Relaxed structures: P63mc ZnO(0001)A on R-3m YOF(0001)

4 cells of ZnO(0001)A on 3 of YOF(0001), with [2-1-10] along [10-10]; the film is strained by +1.5% and +1.5% in the plane and −1.5% along its normal. The learned potential PET-MAD placed the film on the substrate, for up to three pairs of terminations. DFT then relaxed up to 6 Å on each side of the interface, with the rest of the substrate held and the rest of the film rigid, and the same atoms of each slab alone.

The interface (18 F, 54 O, 18 Y and 36 Zn atoms), relaxed in r2SCAN+rVV10:
126
Lattice="0 6.5576 0 -5.6791 -3.2788 0 0 0 56" pbc="T T F"
F -3.784 -2.182 7.567
F -5.676 1.097 7.567
F -1.891 1.097 7.567
Y -1.893 -1.093 8.629
Y -3.786 2.186 8.629
Y 0 2.185 8.629
O -3.784 0 9.2
O -5.678 3.279 9.2
O -1.892 3.279 9.2
O -1.893 -1.092 10.885
O -3.786 2.186 10.885
O 0.001 2.186 10.885
Y -3.787 0.001 11.448
Y -0.001 0.001 11.448
Y -1.894 3.279 11.448
F -3.786 -2.186 12.507
F -1.893 1.093 12.507
F 0 4.372 12.507
F -3.786 0 13.864
F 0 0 13.864
F -1.893 3.279 13.864
Y -3.786 -2.186 14.91
Y -1.893 1.093 14.91
Y 0 4.372 14.91
O -1.893 -1.093 15.466
O -3.786 2.186 15.466
O 0 2.186 15.466
O -3.786 -2.186 17.183
O -1.893 1.093 17.183
O 0 4.372 17.183
Y -1.893 -1.093 17.738
Y -3.786 2.186 17.738
Y 0 2.186 17.738
F -3.786 0 18.785
F 0 0 18.785
F -1.893 3.279 18.785
F -1.871 -1.078 20.147
F -3.788 2.159 20.148
F -0.026 2.202 20.148
Y -5.665 -3.268 21.197
Y -3.791 -0.017 21.197
Y -1.911 3.291 21.195
O -3.788 -2.184 21.675
O -1.897 1.093 21.788
O -0.003 4.375 21.789
O -3.804 -0.051 23.477
O -5.632 3.302 23.475
O -1.935 3.315 23.469
Y -1.898 1.095 24.018
Y -0.005 4.375 24.02
Y -3.784 4.371 24.09
F -1.62 -0.892 25.258
F -3.753 1.853 25.258
F -0.347 2.34 25.281
O -3.808 -2.171 26.235
Zn -5.563 -2.09 27.246
Zn -3.007 2.826 27.249
Zn -2.869 -0.698 27.254
O -1.922 1.102 27.691
Zn -0.031 4.385 27.857
O -4.719 -0.471 28.078
O -4.838 2.752 28.073
O -1.891 4.313 28.08
Zn -1.924 1.105 29.733
Zn -4.732 -0.553 30.03
Zn -4.762 2.783 30.027
Zn -1.957 4.366 30.032
O -2.831 -0.501 30.541
O -0.08 1.123 30.541
O -2.862 2.693 30.541
O -0.03 4.386 30.561
Zn -2.87 -0.534 32.519
Zn -0.031 1.106 32.519
Zn -2.87 2.745 32.519
Zn -0.031 4.385 32.519
O -4.764 -0.534 33.096
O -1.924 1.106 33.096
O -4.764 2.745 33.096
O -1.924 4.385 33.096
Zn -4.763 -0.534 35.081
Zn -1.924 1.105 35.081
Zn -4.763 2.745 35.081
Zn -1.924 4.384 35.081
O -2.87 -0.534 35.658
O -0.03 1.105 35.658
O -2.87 2.745 35.658
O -0.03 4.384 35.658
Zn -2.87 -0.534 37.643
Zn -0.031 1.106 37.643
Zn -2.87 2.745 37.643
Zn -0.031 4.385 37.643
O -4.764 -0.534 38.221
O -1.924 1.106 38.221
O -4.764 2.745 38.221
O -1.924 4.385 38.221
Zn -4.763 -0.534 40.205
Zn -1.924 1.105 40.205
Zn -4.763 2.745 40.205
Zn -1.924 4.384 40.205
O -2.87 -0.534 40.782
O -0.03 1.105 40.782
O -2.87 2.745 40.782
O -0.03 4.384 40.782
Zn -2.87 -0.534 42.767
Zn -0.031 1.106 42.767
Zn -2.87 2.745 42.767
Zn -0.031 4.385 42.767
O -4.764 -0.534 43.344
O -1.924 1.106 43.344
O -4.764 2.745 43.344
O -1.924 4.385 43.344
Zn -4.766 -0.536 45.318
Zn -1.937 1.125 45.321
Zn -4.74 2.745 45.321
Zn -1.936 4.363 45.32
O -2.884 -0.534 45.917
O -0.026 1.116 45.921
O -2.87 2.746 45.879
O -0.024 4.373 45.918
Zn -2.574 -0.534 47.856
Zn -0.181 0.849 47.863
Zn -2.869 2.747 47.931
Zn -0.178 4.641 47.857
O -1.943 1.137 48.396
O -4.729 2.747 48.394
O -1.939 4.356 48.398

The strained slab of P63mc ZnO(0001)A alone (36 O and 36 Zn atoms), relaxed in r2SCAN+rVV10:
72
Lattice="0 6.5576 0 -5.6791 -3.2788 0 0 0 35.84" pbc="T T F"
O -0.986 -0.524 6.822
Zn -2.689 -0.525 7.85
Zn -0.134 0.95 7.85
Zn -0.136 4.559 7.849
O -4.773 -0.524 8.242
Zn -2.879 2.754 8.485
O -1.952 1.147 8.695
O -4.734 2.754 8.696
O -1.952 4.36 8.695
Zn -4.772 -0.527 10.312
Zn -1.916 1.083 10.652
Zn -4.807 2.751 10.652
Zn -1.915 4.421 10.652
O -2.935 -0.527 11.143
O -0.012 1.16 11.143
O -0.012 4.342 11.143
O -2.879 2.752 11.17
Zn -2.878 -0.53 13.126
Zn -0.039 1.11 13.126
Zn -2.878 2.749 13.126
Zn -0.039 4.389 13.126
O -4.772 -0.529 13.704
O -1.933 1.11 13.704
O -4.772 2.749 13.704
O -1.933 4.389 13.704
Zn -4.771 -0.53 15.689
Zn -1.932 1.109 15.689
Zn -4.771 2.749 15.689
Zn -1.932 4.388 15.689
O -2.878 -0.53 16.266
O -0.038 1.109 16.266
O -2.878 2.749 16.266
O -0.038 4.388 16.266
Zn -2.878 -0.53 18.25
Zn -0.039 1.11 18.25
Zn -2.878 2.749 18.25
Zn -0.039 4.389 18.25
O -4.772 -0.529 18.828
O -1.933 1.11 18.828
O -4.772 2.749 18.828
O -1.933 4.389 18.828
Zn -4.771 -0.53 20.813
Zn -1.932 1.109 20.813
Zn -4.771 2.749 20.813
Zn -1.932 4.388 20.813
O -2.878 -0.53 21.39
O -0.038 1.109 21.39
O -2.878 2.749 21.39
O -0.038 4.388 21.39
Zn -2.878 -0.53 23.374
Zn -0.039 1.11 23.374
Zn -2.878 2.749 23.374
Zn -0.039 4.389 23.374
O -4.772 -0.529 23.952
O -1.933 1.11 23.952
O -4.772 2.749 23.952
O -1.933 4.389 23.952
Zn -4.774 -0.533 25.926
Zn -1.945 1.129 25.928
Zn -4.748 2.749 25.929
Zn -1.944 4.367 25.927
O -2.892 -0.529 26.524
O -0.034 1.12 26.529
O -2.878 2.75 26.486
O -0.032 4.377 26.525
Zn -2.582 -0.53 28.464
Zn -0.189 0.853 28.47
Zn -2.878 2.752 28.538
Zn -0.186 4.645 28.464
O -1.951 1.141 29.004
O -4.737 2.751 29.002
O -1.947 4.36 29.006

The interface (18 F, 54 O, 18 Y and 36 Zn atoms), relaxed in r2SCAN+rVV10:
126
Lattice="0 6.5576 0 -5.6791 -3.2788 0 0 0 56" pbc="T T F"
F -3.784 -2.182 7.424
F -5.676 1.097 7.424
F -1.891 1.097 7.424
Y -1.893 -1.093 8.487
Y -3.786 2.186 8.487
Y 0 2.185 8.487
O -3.784 0 9.058
O -5.678 3.279 9.058
O -1.892 3.279 9.058
O -1.893 -1.092 10.743
O -3.786 2.186 10.743
O 0.001 2.186 10.743
Y -3.787 0.001 11.305
Y -0.001 0.001 11.305
Y -1.894 3.279 11.305
F -3.786 -2.186 12.365
F -1.893 1.093 12.365
F 0 4.372 12.365
F -3.786 0 13.721
F 0 0 13.721
F -1.893 3.279 13.721
Y -3.786 -2.186 14.768
Y -1.893 1.093 14.768
Y 0 4.372 14.768
O -1.893 -1.093 15.323
O -3.786 2.186 15.323
O 0 2.186 15.323
O -3.786 -2.186 17.04
O -1.893 1.093 17.04
O 0 4.372 17.04
Y -1.893 -1.093 17.596
Y -3.786 2.186 17.596
Y 0 2.186 17.596
F -3.786 0 18.642
F 0 0 18.642
F -1.893 3.279 18.642
F -5.673 -1.091 20.008
F -1.895 -1.088 20.008
F -3.787 2.183 20.008
Y -5.677 -3.277 21.061
Y -3.784 0.002 21.055
Y -1.891 3.282 21.051
O -1.882 1.105 21.618
O -3.78 4.362 21.619
O -0.01 4.377 21.619
O -5.676 -3.275 23.324
O -3.783 0.004 23.27
O -1.89 3.282 23.325
Y -1.892 1.108 23.87
Y -3.772 4.371 23.873
Y -0.007 4.368 23.873
F -5.583 -1.066 24.872
F -1.955 -1.02 24.873
F -3.809 2.1 24.872
Zn -5.083 -1.415 26.98
Zn -1.883 -0.405 26.98
Zn -4.361 1.863 26.979
O -3.775 0.014 27.203
O -1.215 1.401 27.172
O -3.85 3.662 27.165
O -0.579 4.811 27.168
Zn -1.083 1.621 29.116
Zn -3.725 3.442 29.111
Zn -0.828 4.821 29.114
Zn -3.772 0.016 29.246
O -4.822 -1.573 29.745
O -1.872 -0.101 29.746
O -4.621 1.72 29.744
O -1.879 3.295 29.766
Zn -4.716 -1.622 31.723
Zn -1.876 0.018 31.723
Zn -4.716 1.657 31.723
Zn -1.876 3.297 31.723
O -3.77 0.018 32.301
O -0.931 1.657 32.301
O -3.77 3.297 32.301
O -0.931 4.936 32.301
Zn -3.769 0.018 34.285
Zn -0.93 1.657 34.285
Zn -3.769 3.296 34.285
Zn -0.93 4.936 34.285
O -4.715 -1.622 34.862
O -1.876 0.017 34.862
O -4.715 1.657 34.862
O -1.876 3.296 34.862
Zn -4.716 -1.622 36.847
Zn -1.876 0.018 36.847
Zn -4.716 1.657 36.847
Zn -1.876 3.297 36.847
O -3.77 0.018 37.425
O -0.931 1.657 37.425
O -3.77 3.297 37.425
O -0.931 4.936 37.425
Zn -3.769 0.018 39.409
Zn -0.93 1.657 39.409
Zn -3.769 3.296 39.409
Zn -0.93 4.936 39.409
O -4.715 -1.622 39.986
O -1.876 0.017 39.986
O -4.715 1.657 39.986
O -1.876 3.296 39.986
Zn -4.716 -1.622 41.971
Zn -1.876 0.018 41.971
Zn -4.716 1.657 41.971
Zn -1.876 3.297 41.971
O -3.77 0.018 42.549
O -0.931 1.657 42.549
O -3.77 3.297 42.549
O -0.931 4.936 42.549
Zn -3.77 0.016 44.494
Zn -0.95 1.688 44.537
Zn -3.732 3.296 44.536
Zn -0.95 4.902 44.537
O -4.717 -1.624 45.046
O -1.875 0.017 45.047
O -4.717 1.659 45.043
O -1.876 3.296 45.285
Zn -4.649 -1.504 46.996
Zn -2.011 0.02 46.997
Zn -4.647 1.54 46.992
Zn -1.876 3.294 47.343
O -3.77 0.019 47.643
O -0.873 1.56 47.733
O -3.883 3.297 47.731
O -0.875 5.034 47.731
Zn -5.663 -3.262 48.536

The strained slab of P63mc ZnO(0001)A alone (36 O and 36 Zn atoms), relaxed in r2SCAN+rVV10:
72
Lattice="0 6.5576 0 -5.6791 -3.2788 0 0 0 35.84" pbc="T T F"
Zn -4.722 -1.633 7.13
Zn -1.834 0.03 7.13
Zn -4.72 1.7 7.13
O -3.759 0.032 7.342
O -0.897 1.631 7.364
O -3.805 3.313 7.364
O -0.896 4.988 7.363
Zn -0.946 1.713 9.307
Zn -3.708 3.309 9.307
Zn -0.945 4.903 9.305
Zn -3.759 0.03 9.436
O -4.707 -1.611 9.93
O -1.864 0.029 9.93
O -4.707 1.671 9.929
O -1.866 3.308 9.973
Zn -4.706 -1.612 11.916
Zn -1.866 0.027 11.916
Zn -4.706 1.667 11.916
Zn -1.866 3.306 11.916
O -3.76 0.027 12.494
O -0.92 1.667 12.494
O -3.76 3.306 12.494
O -0.92 4.946 12.494
Zn -3.759 0.027 14.479
Zn -0.92 1.666 14.479
Zn -3.759 3.306 14.479
Zn -0.919 4.945 14.479
O -4.705 -1.613 15.055
O -1.865 0.027 15.055
O -4.705 1.666 15.055
O -1.865 3.305 15.055
Zn -4.706 -1.612 17.04
Zn -1.866 0.027 17.04
Zn -4.706 1.667 17.04
Zn -1.866 3.306 17.04
O -3.76 0.027 17.618
O -0.92 1.667 17.618
O -3.76 3.306 17.618
O -0.92 4.946 17.618
Zn -3.759 0.027 19.602
Zn -0.92 1.666 19.602
Zn -3.759 3.306 19.602
Zn -0.919 4.945 19.602
O -4.705 -1.613 20.179
O -1.865 0.027 20.179
O -4.705 1.666 20.179
O -1.865 3.305 20.179
Zn -4.706 -1.612 22.164
Zn -1.866 0.027 22.164
Zn -4.706 1.667 22.164
Zn -1.866 3.306 22.164
O -3.76 0.027 22.742
O -0.92 1.667 22.742
O -3.76 3.306 22.742
O -0.92 4.946 22.742
Zn -3.76 0.025 24.687
Zn -0.939 1.697 24.73
Zn -3.721 3.305 24.73
Zn -0.94 4.911 24.73
O -4.707 -1.614 25.239
O -1.865 0.027 25.24
O -4.707 1.668 25.236
O -1.866 3.305 25.478
Zn -4.639 -1.494 27.189
Zn -2.001 0.029 27.19
Zn -4.637 1.549 27.186
Zn -1.866 3.303 27.536
O -3.759 0.028 27.836
O -0.862 1.57 27.926
O -3.873 3.306 27.924
O -0.865 5.043 27.924
Zn -5.652 -3.253 28.729
